Relaxed structures from a DFT study of these cases:
- a 2-atom Cu cluster on α-cristobalite SiO2(101) with 4.9 F per nm²
- a single Cu adatom on α-cristobalite SiO2(101) with 4.9 F per nm²
- a 3-atom Cu cluster on α-cristobalite SiO2(101) with 4.9 F per nm²
- a 4-atom Cu cluster on α-cristobalite SiO2(101) with 4.9 F per nm²
- a 5-atom Cu cluster on α-cristobalite SiO2(101) with 4.9 F per nm²
- a 6-atom Cu cluster on α-cristobalite SiO2(101) with 4.9 F per nm²

They can include metastable forms and reference structures, such as a clean host or a free molecule. Learned potentials proposed many of the starting structures, and made any amorphous part.

A slab (Cu2F8H8O56Si32), relaxed in r2SCAN+rVV10 with the first 40 atoms held:
106
Lattice="12.8567 0 0 -2.0524 12.6918 0 0 0 26.7" pbc="T T F"
H 7.08 2.814 2
H 3.353 5.987 2
H -0.375 9.16 2
H 8.755 12.333 2
H 1.73 0.184 2.474
H 10.859 3.357 2.474
H 7.132 6.53 2.474
H 3.405 9.703 2.474
O 5.86 1.102 3.332
O 2.133 4.275 3.332
O 11.262 7.448 3.332
O 7.535 10.621 3.332
Si 6.589 2.542 3.355
Si 2.862 5.715 3.355
Si -0.866 8.888 3.355
Si 8.264 12.061 3.355
Si 2.254 0.294 3.843
O 9.267 0.518 3.774
Si 11.383 3.467 3.843
O 5.539 3.691 3.774
Si 7.656 6.64 3.843
O 1.812 6.864 3.774
Si 3.929 9.813 3.843
O 10.941 10.037 3.774
O 0 2.816 3.898
O 9.129 5.989 3.898
O 5.402 9.162 3.898
O 1.675 12.335 3.898
Si 5.232 0.017 4.345
O 2.383 1.84 4.29
Si 1.505 3.19 4.345
O 11.512 5.013 4.29
Si 10.634 6.363 4.345
O 7.785 8.186 4.29
Si 6.907 9.536 4.345
O 4.058 11.359 4.29
O 7.806 2.578 4.414
O 4.078 5.75 4.414
O 0.351 8.923 4.414
O 9.48 12.096 4.414
Si 9.104 1.719 4.846
Si 5.376 4.893 4.844
Si 1.648 8.065 4.845
Si 10.779 11.237 4.846
O 10.408 2.674 4.866
O 6.68 5.848 4.866
O 2.954 9.018 4.866
O -0.775 12.193 4.866
O 5.251 0.653 5.834
O 1.531 3.826 5.829
O 10.676 6.998 5.831
O 6.937 10.15 5.84
O 8.91 1.12 6.331
O 5.177 4.297 6.328
O 1.436 7.475 6.33
O 10.582 10.639 6.331
Si 4.726 0.329 7.327
O 0.279 2.074 7.302
Si 1.006 3.517 7.321
O 9.441 5.247 7.309
Si 10.154 6.696 7.327
Si 6.421 9.856 7.339
O 1.977 11.563 7.287
O 5.718 8.401 7.359
Si 9.537 1.252 7.816
O 3.642 1.423 7.805
O 7.309 3.78 7.821
Si 5.821 4.398 7.808
O -0.044 4.649 7.775
O 3.556 6.955 7.805
Si 2.074 7.596 7.811
O 9.092 7.83 7.763
Si -1.641 10.773 7.814
O 5.358 10.988 7.77
O 11.01 0.594 7.865
O -0.167 10.119 7.855
O -1.503 12.323 8.247
Si 12.516 0.968 8.295
O 9.686 2.799 8.252
O 2.25 3.549 8.347
Si 8.804 4.142 8.291
O 5.933 5.944 8.274
Si 5.047 7.28 8.297
O 2.222 9.139 8.266
Si 1.338 10.481 8.293
O 5.958 0.376 8.368
O 11.376 6.74 8.377
O 7.653 9.918 8.377
O 8.563 0.461 8.825
Si 3.53 2.692 8.802
O 4.898 3.525 8.789
Si -0.192 5.876 8.817
O 1.117 6.805 8.828
Si 8.943 9.053 8.806
O 10.255 9.981 8.833
Si 5.202 12.22 8.802
F 1.359 11.083 9.746
F 12.545 1.548 9.757
F 8.802 4.719 9.752
F 5.033 7.882 9.778
F 8.718 8.49 10.25
F 4.987 11.662 10.25
F 3.279 2.154 10.273
F -0.424 5.318 10.26
Cu 3.965 6.331 11.028
Cu 3.182 4.324 11.375

A slab (Cu2F8H8O56Si32), relaxed in r2SCAN+rVV10 with the first 40 atoms held:
106
Lattice="12.8567 0 0 -2.0524 12.6918 0 0 0 26.7" pbc="T T F"
H 7.08 2.814 2
H 3.353 5.987 2
H -0.375 9.16 2
H 8.755 12.333 2
H 1.73 0.184 2.474
H 10.859 3.357 2.474
H 7.132 6.53 2.474
H 3.405 9.703 2.474
O 5.86 1.102 3.332
O 2.133 4.275 3.332
O 11.262 7.448 3.332
O 7.535 10.621 3.332
Si 6.589 2.542 3.355
Si 2.862 5.715 3.355
Si -0.866 8.888 3.355
Si 8.264 12.061 3.355
Si 2.254 0.294 3.843
O 9.267 0.518 3.774
Si 11.383 3.467 3.843
O 5.539 3.691 3.774
Si 7.656 6.64 3.843
O 1.812 6.864 3.774
Si 3.929 9.813 3.843
O 10.941 10.037 3.774
O 0 2.816 3.898
O 9.129 5.989 3.898
O 5.402 9.162 3.898
O 1.675 12.335 3.898
Si 5.232 0.017 4.345
O 2.383 1.84 4.29
Si 1.505 3.19 4.345
O 11.512 5.013 4.29
Si 10.634 6.363 4.345
O 7.785 8.186 4.29
Si 6.907 9.536 4.345
O 4.058 11.359 4.29
O 7.806 2.578 4.414
O 4.078 5.75 4.414
O 0.351 8.923 4.414
O 9.48 12.096 4.414
Si 9.103 1.718 4.846
Si 5.377 4.892 4.848
Si 1.646 8.064 4.846
Si 10.777 11.237 4.847
O 10.407 2.675 4.865
O 6.682 5.846 4.864
O 2.953 9.015 4.869
O -0.774 12.191 4.865
O 5.265 0.646 5.833
O 1.542 3.822 5.831
O 10.663 7.003 5.827
O 6.952 10.179 5.827
O 8.906 1.123 6.331
O 5.178 4.307 6.336
O 1.425 7.48 6.341
O 10.579 10.642 6.333
Si 4.73 0.345 7.325
O 0.274 2.086 7.312
Si 1.025 3.513 7.326
Si 10.17 6.719 7.333
O 5.75 8.395 7.281
Si 6.426 9.86 7.318
O 1.959 11.587 7.301
O 9.489 5.257 7.372
Si 9.53 1.248 7.818
O 3.668 1.471 7.765
O 7.312 3.812 7.822
Si 5.818 4.425 7.819
O -0.025 4.664 7.762
O 3.588 7 7.775
Si 2.11 7.626 7.796
O 9.108 7.841 7.782
Si -1.65 10.786 7.817
O 5.35 10.979 7.757
O 11.008 0.599 7.857
O -0.178 10.127 7.861
O -1.504 12.336 8.243
Si 12.508 0.976 8.3
O 9.673 2.794 8.262
Si 8.805 4.146 8.316
O 5.936 5.968 8.281
O 11.444 6.811 8.328
Si 5.084 7.326 8.293
O 2.201 9.157 8.276
Si 1.321 10.504 8.305
O 5.959 0.373 8.37
O 2.254 3.554 8.365
O 7.649 9.925 8.369
O 8.563 0.445 8.821
Si 3.543 2.697 8.819
O 4.893 3.568 8.812
Si -0.186 5.886 8.79
Si 8.936 9.071 8.816
O 10.245 10.004 8.842
Si 5.199 12.206 8.798
O 1.191 6.768 8.855
F 5.095 7.985 9.717
F 12.522 1.552 9.762
F 8.791 4.695 9.788
F 1.338 11.093 9.76
F 3.321 2.103 10.25
F -0.457 5.362 10.24
F 4.984 11.645 10.244
Cu 2.454 6.007 10.339
F 8.714 8.51 10.26
Cu 3.931 5.155 11.701

A slab (Cu2F8H8O56Si32), relaxed in PBEsol with the first 40 atoms held:
106
Lattice="12.8567 0 0 -2.0524 12.6918 0 0 0 26.7" pbc="T T F"
H 7.08 2.814 2
H 3.353 5.987 2
H -0.375 9.16 2
H 8.755 12.333 2
H 1.73 0.184 2.474
H 10.859 3.357 2.474
H 7.132 6.53 2.474
H 3.405 9.703 2.474
O 5.86 1.102 3.332
O 2.133 4.275 3.332
O 11.262 7.448 3.332
O 7.535 10.621 3.332
Si 6.589 2.542 3.355
Si 2.862 5.715 3.355
Si -0.866 8.888 3.355
Si 8.264 12.061 3.355
Si 2.254 0.294 3.843
O 9.267 0.518 3.774
Si 11.383 3.467 3.843
O 5.539 3.691 3.774
Si 7.656 6.64 3.843
O 1.812 6.864 3.774
Si 3.929 9.813 3.843
O 10.941 10.037 3.774
O 0 2.816 3.898
O 9.129 5.989 3.898
O 5.402 9.162 3.898
O 1.675 12.335 3.898
Si 5.232 0.017 4.345
O 2.383 1.84 4.29
Si 1.505 3.19 4.345
O 11.512 5.013 4.29
Si 10.634 6.363 4.345
O 7.785 8.186 4.29
Si 6.907 9.536 4.345
O 4.058 11.359 4.29
O 7.806 2.578 4.414
O 4.078 5.75 4.414
O 0.351 8.923 4.414
O 9.48 12.096 4.414
Si 9.106 1.717 4.858
O 10.413 2.677 4.883
Si 5.379 4.891 4.857
O 6.688 5.847 4.882
Si 1.653 8.064 4.859
O 2.959 9.022 4.882
Si 10.781 11.237 4.858
O -0.768 12.195 4.882
O 5.262 0.643 5.843
O 1.54 3.816 5.845
O 6.935 10.165 5.843
O 10.659 6.973 5.851
O 8.904 1.128 6.354
O 5.168 4.308 6.352
O 1.452 7.475 6.355
O 10.583 10.647 6.355
Si 4.727 0.376 7.349
Si 1 3.55 7.349
Si 6.395 9.901 7.349
O 0.251 2.114 7.361
O 9.401 5.283 7.428
Si 10.136 6.726 7.364
O 5.665 8.455 7.364
O 1.923 11.632 7.365
Si 9.531 1.256 7.848
O 3.679 1.539 7.763
Si 5.791 4.461 7.845
O -0.049 4.716 7.757
Si 2.081 7.628 7.848
O 9.083 7.887 7.764
Si -1.65 10.802 7.849
O 5.336 11.049 7.766
O 11.008 0.597 7.897
O 7.268 3.789 7.874
O 3.551 6.953 7.907
O -0.183 10.12 7.917
O 9.685 2.815 8.286
O 5.968 6.011 8.283
O 2.236 9.182 8.279
O -1.484 12.357 8.276
O 5.949 0.43 8.408
Si 12.507 0.99 8.353
O 2.213 3.601 8.419
Si 8.765 4.133 8.358
O 11.366 6.801 8.413
Si 5.054 7.34 8.36
O 7.622 9.961 8.407
Si 1.322 10.51 8.359
Si 3.518 2.741 8.839
Si -0.2 5.92 8.832
Si 8.918 9.097 8.832
Si 5.188 12.255 8.848
O 8.577 0.464 8.878
O 4.813 3.701 8.877
O 1.113 6.855 8.886
O 10.227 10.039 8.884
F 12.518 1.54 9.833
F 5.07 7.89 9.84
F 1.345 11.059 9.84
F 8.787 4.693 9.871
F 3.294 2.152 10.283
F -0.431 5.332 10.275
F 8.698 8.509 10.277
F 4.956 11.631 10.278
Cu 7.683 3.22 11.048
Cu 6.42 1.577 11.728

A slab (Cu2F8H8O56Si32), relaxed in rev-vdW-DF2 with the first 40 atoms held:
106
Lattice="12.8567 0 0 -2.0524 12.6918 0 0 0 26.7" pbc="T T F"
H 7.08 2.814 2
H 3.353 5.987 2
H -0.375 9.16 2
H 8.755 12.333 2
H 1.73 0.184 2.474
H 10.859 3.357 2.474
H 7.132 6.53 2.474
H 3.405 9.703 2.474
O 5.86 1.102 3.332
O 2.133 4.275 3.332
O 11.262 7.448 3.332
O 7.535 10.621 3.332
Si 6.589 2.542 3.355
Si 2.862 5.715 3.355
Si -0.866 8.888 3.355
Si 8.264 12.061 3.355
Si 2.254 0.294 3.843
O 9.267 0.518 3.774
Si 11.383 3.467 3.843
O 5.539 3.691 3.774
Si 7.656 6.64 3.843
O 1.812 6.864 3.774
Si 3.929 9.813 3.843
O 10.941 10.037 3.774
O 0 2.816 3.898
O 9.129 5.989 3.898
O 5.402 9.162 3.898
O 1.675 12.335 3.898
Si 5.232 0.017 4.345
O 2.383 1.84 4.29
Si 1.505 3.19 4.345
O 11.512 5.013 4.29
Si 10.634 6.363 4.345
O 7.785 8.186 4.29
Si 6.907 9.536 4.345
O 4.058 11.359 4.29
O 7.806 2.578 4.414
O 4.078 5.75 4.414
O 0.351 8.923 4.414
O 9.48 12.096 4.414
Si 9.104 1.714 4.864
O 10.415 2.676 4.893
Si 5.377 4.888 4.864
O 6.689 5.846 4.892
Si 1.65 8.06 4.865
O 2.961 9.02 4.892
Si 10.78 11.234 4.865
O -0.767 12.194 4.892
O 5.262 0.654 5.844
O 1.538 3.827 5.844
O 10.664 6.995 5.846
O 6.939 10.173 5.844
O 8.89 1.112 6.356
O 5.159 4.289 6.356
O 1.439 7.457 6.358
O 10.571 10.63 6.357
Si 4.705 0.371 7.343
O 0.239 2.096 7.33
Si 0.976 3.545 7.34
Si 10.111 6.723 7.346
O 5.65 8.435 7.33
Si 6.373 9.892 7.339
O 1.914 11.614 7.335
O 9.384 5.266 7.356
O -0.089 4.702 7.748
O 5.301 11.037 7.749
O 3.64 1.526 7.754
O 9.041 7.872 7.753
O 10.998 0.569 7.902
Si 9.52 1.239 7.853
O 7.263 3.755 7.888
Si 5.784 4.434 7.853
O 3.541 6.921 7.911
Si 2.069 7.604 7.854
O -0.19 10.092 7.92
Si -1.66 10.778 7.855
Si 12.504 0.976 8.34
O 9.687 2.804 8.28
Si 8.77 4.13 8.327
O 5.967 5.991 8.282
Si 5.05 7.323 8.344
O 2.237 9.163 8.278
Si 1.321 10.495 8.346
O -1.486 12.338 8.276
O 5.918 0.426 8.418
O 2.183 3.598 8.424
O 11.325 6.784 8.421
O 7.586 9.949 8.419
Si 3.486 2.726 8.841
Si -0.235 5.902 8.835
Si 8.887 9.078 8.836
Si 5.159 12.239 8.842
O 8.549 0.454 8.879
O 4.797 3.673 8.88
O 1.086 6.834 8.887
O 10.205 10.015 8.884
F 12.524 1.555 9.815
F 8.801 4.719 9.828
F 5.077 7.905 9.818
F 1.352 11.072 9.823
F 3.259 2.124 10.283
F -0.466 5.3 10.277
F 8.668 8.473 10.278
F 4.931 11.612 10.275
Cu 7.678 3.314 11.231
Cu 6.433 1.683 12.06

A slab (Cu2F8H8O56Si32), relaxed in PBEsol with the first 40 atoms held:
106
Lattice="12.8567 0 0 -2.0524 12.6918 0 0 0 26.7" pbc="T T F"
H 7.08 2.814 2
H 3.353 5.987 2
H -0.375 9.16 2
H 8.755 12.333 2
H 1.73 0.184 2.474
H 10.859 3.357 2.474
H 7.132 6.53 2.474
H 3.405 9.703 2.474
O 5.86 1.102 3.332
O 2.133 4.275 3.332
O 11.262 7.448 3.332
O 7.535 10.621 3.332
Si 6.589 2.542 3.355
Si 2.862 5.715 3.355
Si -0.866 8.888 3.355
Si 8.264 12.061 3.355
Si 2.254 0.294 3.843
O 9.267 0.518 3.774
Si 11.383 3.467 3.843
O 5.539 3.691 3.774
Si 7.656 6.64 3.843
O 1.812 6.864 3.774
Si 3.929 9.813 3.843
O 10.941 10.037 3.774
O 0 2.816 3.898
O 9.129 5.989 3.898
O 5.402 9.162 3.898
O 1.675 12.335 3.898
Si 5.232 0.017 4.345
O 2.383 1.84 4.29
Si 1.505 3.19 4.345
O 11.512 5.013 4.29
Si 10.634 6.363 4.345
O 7.785 8.186 4.29
Si 6.907 9.536 4.345
O 4.058 11.359 4.29
O 7.806 2.578 4.414
O 4.078 5.75 4.414
O 0.351 8.923 4.414
O 9.48 12.096 4.414
Si 9.106 1.718 4.859
O 10.414 2.676 4.883
Si 5.38 4.891 4.861
O 6.688 5.848 4.881
Si 1.649 8.063 4.859
O 2.959 9.017 4.885
Si 10.78 11.236 4.859
O -0.768 12.193 4.882
O 5.264 0.641 5.844
O 1.541 3.816 5.843
O 10.661 6.995 5.84
O 6.95 10.174 5.838
O 8.907 1.129 6.355
O 5.179 4.312 6.359
O 1.427 7.486 6.365
O 10.58 10.647 6.356
O 5.75 8.402 7.331
Si 6.431 9.87 7.343
Si 4.735 0.357 7.351
O 0.275 2.093 7.364
Si 1.031 3.523 7.352
O 9.492 5.264 7.429
Si 10.176 6.727 7.36
O 1.958 11.597 7.353
Si 9.536 1.256 7.849
O 3.67 1.493 7.783
Si 5.824 4.433 7.849
O -0.026 4.681 7.777
O 3.595 6.989 7.804
Si 2.117 7.633 7.827
O 9.109 7.857 7.803
Si -1.645 10.794 7.848
O 5.349 10.995 7.777
O 11.013 0.589 7.891
O 7.317 3.802 7.855
O -0.174 10.117 7.894
O 9.694 2.802 8.309
O 5.959 5.976 8.325
Si 5.085 7.33 8.348
O 2.221 9.165 8.32
O -1.482 12.344 8.287
O 5.967 0.404 8.4
Si 12.51 0.979 8.357
O 2.261 3.586 8.398
Si 8.805 4.148 8.375
O 11.456 6.84 8.356
O 7.657 9.954 8.399
Si 1.322 10.508 8.36
Si -0.184 5.894 8.826
Si 5.202 12.219 8.833
O 8.572 0.458 8.87
Si 3.547 2.712 8.856
O 4.901 3.587 8.863
O 1.2 6.78 8.905
Si 8.94 9.084 8.851
O 10.255 10.018 8.891
F 12.513 1.537 9.833
F 5.086 7.975 9.787
F 1.327 11.078 9.832
F 8.774 4.678 9.862
F 3.314 2.11 10.29
F -0.473 5.365 10.279
F 8.707 8.522 10.302
F 4.977 11.655 10.285
Cu 2.443 6.029 10.379
Cu 3.886 5.197 11.795

A slab (Cu2F8H8O56Si32), relaxed in rev-vdW-DF2 with the first 40 atoms held:
106
Lattice="12.8567 0 0 -2.0524 12.6918 0 0 0 26.7" pbc="T T F"
H 7.08 2.814 2
H 3.353 5.987 2
H -0.375 9.16 2
H 8.755 12.333 2
H 1.73 0.184 2.474
H 10.859 3.357 2.474
H 7.132 6.53 2.474
H 3.405 9.703 2.474
O 5.86 1.102 3.332
O 2.133 4.275 3.332
O 11.262 7.448 3.332
O 7.535 10.621 3.332
Si 6.589 2.542 3.355
Si 2.862 5.715 3.355
Si -0.866 8.888 3.355
Si 8.264 12.061 3.355
Si 2.254 0.294 3.843
O 9.267 0.518 3.774
Si 11.383 3.467 3.843
O 5.539 3.691 3.774
Si 7.656 6.64 3.843
O 1.812 6.864 3.774
Si 3.929 9.813 3.843
O 10.941 10.037 3.774
O 0 2.816 3.898
O 9.129 5.989 3.898
O 5.402 9.162 3.898
O 1.675 12.335 3.898
Si 5.232 0.017 4.345
O 2.383 1.84 4.29
Si 1.505 3.19 4.345
O 11.512 5.013 4.29
Si 10.634 6.363 4.345
O 7.785 8.186 4.29
Si 6.907 9.536 4.345
O 4.058 11.359 4.29
O 7.806 2.578 4.414
O 4.078 5.75 4.414
O 0.351 8.923 4.414
O 9.48 12.096 4.414
Si 9.105 1.714 4.866
O 10.415 2.675 4.892
Si 5.378 4.888 4.867
O 6.689 5.846 4.891
Si 1.647 8.06 4.866
O 2.961 9.016 4.895
Si 10.779 11.233 4.866
O -0.767 12.193 4.892
O 5.265 0.652 5.844
O 1.543 3.829 5.842
O 10.659 7.007 5.839
O 6.953 10.191 5.835
O 8.896 1.112 6.358
O 5.166 4.293 6.361
O 1.418 7.465 6.368
O 10.569 10.629 6.359
Si 4.715 0.353 7.343
O 0.263 2.081 7.33
Si 1.008 3.524 7.343
O 5.731 8.395 7.284
Si 6.408 9.872 7.331
O 1.945 11.584 7.324
O 9.467 5.252 7.393
Si 10.148 6.725 7.351
O 3.639 1.487 7.77
O -0.062 4.677 7.763
O 3.587 6.954 7.819
Si 2.108 7.606 7.836
O 9.069 7.85 7.791
O 5.314 10.991 7.765
O 11.008 0.564 7.894
Si 9.529 1.236 7.855
O 7.304 3.767 7.86
Si 5.814 4.414 7.853
O -0.179 10.088 7.898
Si -1.651 10.772 7.852
Si 12.512 0.968 8.34
O 9.696 2.79 8.305
O 5.969 5.967 8.31
Si 5.09 7.322 8.322
O 2.228 9.148 8.313
Si 1.324 10.492 8.346
O -1.478 12.329 8.281
O 5.937 0.401 8.411
O 2.228 3.585 8.409
Si 8.8 4.135 8.36
O 11.417 6.834 8.368
O 7.622 9.948 8.408
Si -0.214 5.887 8.826
Si 5.175 12.209 8.836
O 8.554 0.443 8.874
Si 3.517 2.701 8.852
O 4.868 3.588 8.87
O 1.177 6.764 8.911
Si 8.909 9.073 8.853
O 10.233 10.002 8.893
F 12.526 1.551 9.813
F 8.776 4.694 9.843
F 5.111 7.99 9.756
F 1.339 11.084 9.814
F 3.283 2.094 10.289
F -0.502 5.331 10.275
F 8.677 8.495 10.304
F 4.949 11.627 10.286
Cu 2.418 6.11 10.542
Cu 3.89 5.364 12.016

A slab (Cu3F8H8O56Si32, net moment 1 μB), relaxed in r2SCAN+rVV10 with the first 40 atoms held:
107
Lattice="12.8567 0 0 -2.0524 12.6918 0 0 0 26.7" pbc="T T F"
H 7.08 2.814 2
H 3.353 5.987 2
H -0.375 9.16 2
H 8.755 12.333 2
H 1.73 0.184 2.474
H 10.859 3.357 2.474
H 7.132 6.53 2.474
H 3.405 9.703 2.474
O 5.86 1.102 3.332
O 2.133 4.275 3.332
O 11.262 7.448 3.332
O 7.535 10.621 3.332
Si 6.589 2.542 3.355
Si 2.862 5.715 3.355
Si -0.866 8.888 3.355
Si 8.264 12.061 3.355
Si 2.254 0.294 3.843
O 9.267 0.518 3.774
Si 11.383 3.467 3.843
O 5.539 3.691 3.774
Si 7.656 6.64 3.843
O 1.812 6.864 3.774
Si 3.929 9.813 3.843
O 10.941 10.037 3.774
O 0 2.816 3.898
O 9.129 5.989 3.898
O 5.402 9.162 3.898
O 1.675 12.335 3.898
Si 5.232 0.017 4.345
O 2.383 1.84 4.29
Si 1.505 3.19 4.345
O 11.512 5.013 4.29
Si 10.634 6.363 4.345
O 7.785 8.186 4.29
Si 6.907 9.536 4.345
O 4.058 11.359 4.29
O 7.806 2.578 4.414
O 4.078 5.75 4.414
O 0.351 8.923 4.414
O 9.48 12.096 4.414
Si 9.103 1.718 4.846
Si 5.376 4.891 4.847
Si 1.649 8.064 4.847
Si 10.778 11.236 4.845
O 10.409 2.672 4.867
O 6.68 5.846 4.867
O 2.953 9.02 4.867
O -0.777 12.196 4.868
O 5.264 0.652 5.831
O 1.537 3.819 5.834
O 10.664 6.996 5.832
O 6.937 10.168 5.833
O 8.898 1.128 6.332
O 5.176 4.296 6.333
O 1.45 7.471 6.334
O 10.58 10.635 6.327
Si 4.711 0.379 7.322
O 0.24 2.13 7.346
Si 0.99 3.565 7.328
O 9.38 5.284 7.324
Si 10.109 6.726 7.324
O 5.641 8.462 7.323
Si 6.387 9.896 7.326
O 1.914 11.637 7.314
O 3.665 1.539 7.73
O -0.054 4.723 7.732
O 9.056 7.875 7.733
O 5.344 11.056 7.737
Si 9.504 1.283 7.824
Si 5.794 4.453 7.82
Si 2.068 7.631 7.822
Si -1.657 10.778 7.815
O 10.981 0.624 7.878
O 7.265 3.791 7.885
O 3.534 6.959 7.89
O -0.183 10.132 7.883
O 9.669 2.836 8.239
O 5.94 6.008 8.231
O 2.224 9.186 8.227
O -1.516 12.346 8.208
Si 12.491 0.975 8.275
Si 8.77 4.168 8.313
Si 5.042 7.339 8.31
Si 1.322 10.515 8.308
O 5.922 0.418 8.386
O 2.206 3.599 8.386
O 11.328 6.775 8.381
O 7.603 9.934 8.383
O 8.521 0.52 8.837
Si 3.509 2.743 8.796
O 4.814 3.681 8.838
Si -0.224 5.929 8.796
O 1.079 6.87 8.84
Si 8.903 9.082 8.803
O 10.224 9.998 8.82
Si 5.174 12.258 8.804
F 12.547 1.518 9.787
F 8.802 4.73 9.78
F 5.078 7.898 9.778
F 1.36 11.084 9.771
F 3.286 2.151 10.229
F -0.436 5.328 10.228
F 8.691 8.467 10.23
F 4.949 11.667 10.236
Cu 9.969 12.643 11.144
Cu 8.221 11.315 11.649
Cu 10.455 10.728 12.212

A slab (Cu3F8H8O56Si32, net moment 1 μB), relaxed in r2SCAN+rVV10 with the first 40 atoms held:
107
Lattice="12.8567 0 0 -2.0524 12.6918 0 0 0 26.7" pbc="T T F"
H 7.08 2.814 2
H 3.353 5.987 2
H -0.375 9.16 2
H 8.755 12.333 2
H 1.73 0.184 2.474
H 10.859 3.357 2.474
H 7.132 6.53 2.474
H 3.405 9.703 2.474
O 5.86 1.102 3.332
O 2.133 4.275 3.332
O 11.262 7.448 3.332
O 7.535 10.621 3.332
Si 6.589 2.542 3.355
Si 2.862 5.715 3.355
Si -0.866 8.888 3.355
Si 8.264 12.061 3.355
Si 2.254 0.294 3.843
O 9.267 0.518 3.774
Si 11.383 3.467 3.843
O 5.539 3.691 3.774
Si 7.656 6.64 3.843
O 1.812 6.864 3.774
Si 3.929 9.813 3.843
O 10.941 10.037 3.774
O 0 2.816 3.898
O 9.129 5.989 3.898
O 5.402 9.162 3.898
O 1.675 12.335 3.898
Si 5.232 0.017 4.345
O 2.383 1.84 4.29
Si 1.505 3.19 4.345
O 11.512 5.013 4.29
Si 10.634 6.363 4.345
O 7.785 8.186 4.29
Si 6.907 9.536 4.345
O 4.058 11.359 4.29
O 7.806 2.578 4.414
O 4.078 5.75 4.414
O 0.351 8.923 4.414
O 9.48 12.096 4.414
Si 9.103 1.718 4.846
Si 5.378 4.894 4.843
Si 1.649 8.064 4.849
Si 10.778 11.236 4.846
O 10.408 2.673 4.867
O 6.681 5.848 4.867
O 2.953 9.021 4.866
O -0.775 12.193 4.867
O 5.252 0.648 5.836
O 1.532 3.818 5.835
O 10.668 6.993 5.833
O 6.937 10.164 5.834
O 8.901 1.122 6.332
O 5.182 4.303 6.328
O 1.454 7.47 6.335
O 10.575 10.638 6.33
Si 4.709 0.329 7.322
O 0.234 2.086 7.298
Si 0.969 3.525 7.318
O 9.4 5.261 7.314
Si 10.124 6.706 7.325
O 5.665 8.423 7.307
Si 6.39 9.867 7.324
O 1.939 11.576 7.293
O -0.071 4.674 7.75
O 9.068 7.852 7.742
O 5.337 11.016 7.744
Si 9.515 1.262 7.822
O 3.63 1.447 7.775
Si 5.81 4.44 7.813
Si 2.067 7.603 7.829
Si -1.665 10.78 7.819
O 10.983 0.591 7.886
O 7.281 3.785 7.872
O 3.542 6.953 7.881
O -0.195 10.117 7.878
O 9.67 2.812 8.246
O -1.517 12.335 8.236
Si 12.491 0.973 8.297
Si 8.786 4.154 8.309
O 5.932 5.983 8.265
Si 5.046 7.325 8.317
O 2.205 9.153 8.265
Si 1.313 10.486 8.303
O 5.923 0.383 8.382
O 2.193 3.543 8.375
O 11.339 6.752 8.383
O 7.606 9.916 8.383
O 8.53 0.483 8.829
Si 3.505 2.711 8.762
O 4.832 3.602 8.782
Si -0.224 5.889 8.808
O 1.084 6.819 8.83
Si 8.908 9.063 8.799
O 10.212 10.004 8.832
Si 5.178 12.229 8.799
F 12.539 1.553 9.758
F 8.819 4.73 9.77
F 5.098 7.945 9.762
F 1.343 11.092 9.755
F -0.45 5.306 10.242
F 8.697 8.482 10.239
F 4.968 11.652 10.239
F 3.337 2.195 10.266
Cu 4.072 3.871 11.497
Cu 3.542 6.072 11.55
Cu 5.659 5.253 12.259

A slab (Cu3F8H8O56Si32, net moment 1 μB), relaxed in r2SCAN+rVV10 with the first 40 atoms held:
107
Lattice="12.8567 0 0 -2.0524 12.6918 0 0 0 26.7" pbc="T T F"
H 7.08 2.814 2
H 3.353 5.987 2
H -0.375 9.16 2
H 8.755 12.333 2
H 1.73 0.184 2.474
H 10.859 3.357 2.474
H 7.132 6.53 2.474
H 3.405 9.703 2.474
O 5.86 1.102 3.332
O 2.133 4.275 3.332
O 11.262 7.448 3.332
O 7.535 10.621 3.332
Si 6.589 2.542 3.355
Si 2.862 5.715 3.355
Si -0.866 8.888 3.355
Si 8.264 12.061 3.355
Si 2.254 0.294 3.843
O 9.267 0.518 3.774
Si 11.383 3.467 3.843
O 5.539 3.691 3.774
Si 7.656 6.64 3.843
O 1.812 6.864 3.774
Si 3.929 9.813 3.843
O 10.941 10.037 3.774
O 0 2.816 3.898
O 9.129 5.989 3.898
O 5.402 9.162 3.898
O 1.675 12.335 3.898
Si 5.232 0.017 4.345
O 2.383 1.84 4.29
Si 1.505 3.19 4.345
O 11.512 5.013 4.29
Si 10.634 6.363 4.345
O 7.785 8.186 4.29
Si 6.907 9.536 4.345
O 4.058 11.359 4.29
O 7.806 2.578 4.414
O 4.078 5.75 4.414
O 0.351 8.923 4.414
O 9.48 12.096 4.414
Si 9.104 1.718 4.846
Si 5.375 4.891 4.844
Si 1.649 8.064 4.849
Si 10.778 11.237 4.846
O 10.408 2.673 4.868
O 6.68 5.844 4.869
O 2.952 9.021 4.865
O -0.775 12.193 4.866
O 5.276 0.645 5.832
O 1.53 3.824 5.832
O 10.664 6.996 5.832
O 6.944 10.184 5.825
O 8.897 1.128 6.332
O 5.174 4.294 6.337
O 1.456 7.473 6.336
O 10.576 10.645 6.332
Si 4.711 0.397 7.321
O 0.224 2.142 7.341
Si 0.967 3.576 7.323
O 9.353 5.306 7.326
Si 10.102 6.74 7.323
O 5.614 8.487 7.277
Si 6.371 9.915 7.309
O 1.876 11.678 7.342
O 3.699 1.602 7.688
O -0.061 4.746 7.727
O 9.06 7.906 7.717
O 5.333 11.083 7.713
Si 9.509 1.291 7.822
Si 5.805 4.497 7.809
Si 2.055 7.651 7.831
Si -1.678 10.812 7.825
O 10.977 0.626 7.891
O 7.254 3.812 7.919
O 3.525 6.99 7.916
O -0.211 10.146 7.906
O 9.659 2.848 8.223
O 5.936 6.052 8.198
O 2.207 9.214 8.213
O -1.523 12.372 8.221
Si 12.483 1.006 8.316
Si 8.773 4.184 8.325
Si 5.034 7.388 8.305
Si 1.296 10.534 8.32
O 5.915 0.435 8.394
O 2.19 3.616 8.38
O 11.309 6.783 8.391
O 7.574 9.943 8.384
O 8.522 0.529 8.84
Si 3.483 2.761 8.78
Si -0.235 5.943 8.804
O 1.053 6.903 8.841
Si 8.887 9.101 8.792
O 10.181 10.056 8.837
Si 5.171 12.273 8.794
O 4.797 3.737 8.861
F 5.134 8.001 9.745
F 12.52 1.554 9.788
F 8.835 4.741 9.79
F 1.339 11.08 9.793
F 3.311 2.131 10.203
F -0.448 5.335 10.23
F 8.684 8.499 10.222
F 4.963 11.668 10.223
Cu 4.861 4.679 10.678
Cu 3.517 5.991 11.953
Cu 5.794 5.637 12.474
